Relaxed structures: Fm-3m ErSb(100) on P63mc CdS(10-10)

3 cells of ErSb(100) on 2 of CdS(10-10), with [011] along [1-210]; the film is strained by +4.2% and −4.1% in the plane and +0.2% along its normal. The learned potential PET-MAD placed the film on the substrate, for up to three pairs of terminations. DFT then relaxed up to 6 Å on each side of the interface, with the rest of the substrate held and the rest of the film rigid, and the same atoms of each slab alone.

The interface (24 Cd, 12 Er, 24 S and 12 Sb atoms), relaxed in r2SCAN+rVV10:
72
Lattice="4.1492 0 0 0 13.5215 0 0 0 44.8" pbc="T T F"
S 2.075 4.019 6.701
S 2.075 10.78 6.701
Cd 2.078 6.305 7.453
Cd 2.078 13.066 7.453
Cd 0 3.365 7.941
Cd 0 10.125 7.941
S 0.002 0.775 8.09
S 0.002 7.536 8.09
S 0 4.176 10.407
S 0 10.937 10.407
Cd 0 6.713 10.509
Cd 0 13.474 10.509
S 2.075 0.842 11.633
Cd 2.075 3.383 11.633
S 2.075 7.603 11.633
Cd 2.075 10.144 11.633
Cd 2.075 0.003 14.029
S 2.075 4.223 14.029
Cd 2.075 6.764 14.029
S 2.075 10.984 14.029
S 0 0.842 15.226
Cd 0 3.383 15.226
S 0 7.603 15.226
Cd 0 10.144 15.226
Cd 0 0.003 17.622
S 0 4.223 17.622
Cd 0 6.764 17.622
S 0 10.984 17.622
S 2.075 0.842 18.82
Cd 2.075 3.383 18.82
S 2.075 7.603 18.82
Cd 2.075 10.144 18.82
Cd 2.075 0.003 21.215
S 2.075 4.223 21.215
Cd 2.075 6.764 21.215
S 2.075 10.984 21.215
S 0.017 0.973 22.308
Cd 0.004 9.993 22.287
Cd 4.14 3.536 22.508
S 0.019 7.48 22.493
S 4.003 10.989 24.581
Cd 0.207 13.458 24.559
S 3.883 4.235 24.985
Cd 0.171 6.853 25.016
S 2.289 0.523 25.89
Cd 1.912 10.503 25.93
Cd 1.746 3.026 26.009
S 2.263 7.947 26.004
Sb 0.569 11.003 28.489
Er 2.618 13.359 28.5
Sb 0.574 2.149 28.65
Er 2.619 8.605 28.618
Sb 0.552 6.423 28.756
Er 2.653 4.329 29.008
Er 0.647 11.041 31.668
Sb 2.716 13.293 31.677
Er 0.636 2.008 31.752
Er 0.621 6.569 31.773
Sb 2.702 8.809 31.75
Sb 2.695 4.272 31.902
Sb 0.631 2.034 34.782
Sb 0.631 6.542 34.782
Sb 0.631 11.049 34.782
Er 2.707 4.287 34.858
Er 2.707 8.794 34.858
Er 2.707 13.301 34.858
Er 0.628 2.035 37.778
Er 0.628 6.542 37.778
Er 0.628 11.049 37.778
Sb 2.703 4.287 38.045
Sb 2.703 8.794 38.045
Sb 2.703 13.302 38.045

The strained slab of Fm-3m ErSb(100) alone (12 Er and 12 Sb atoms), relaxed in r2SCAN+rVV10:
24
Lattice="4.1492 0 0 0 13.5215 0 0 0 23.04" pbc="T T F"
Sb 0.62 2.022 6.821
Sb 0.62 6.529 6.821
Sb 0.62 11.036 6.821
Er 2.695 4.275 7.075
Er 2.695 8.782 7.075
Er 2.695 13.29 7.075
Er 0.623 2.02 9.95
Sb 2.697 4.274 10.05
Er 0.623 6.527 9.95
Sb 2.697 8.781 10.05
Er 0.623 11.034 9.95
Sb 2.697 13.288 10.05
Sb 0.626 2.018 13.025
Sb 0.626 6.525 13.025
Sb 0.626 11.032 13.025
Er 2.701 4.271 13.101
Er 2.701 8.778 13.101
Er 2.701 13.285 13.101
Er 0.623 2.019 16.02
Er 0.623 6.526 16.02
Er 0.623 11.033 16.02
Sb 2.698 4.271 16.288
Sb 2.698 8.778 16.288
Sb 2.698 13.285 16.288
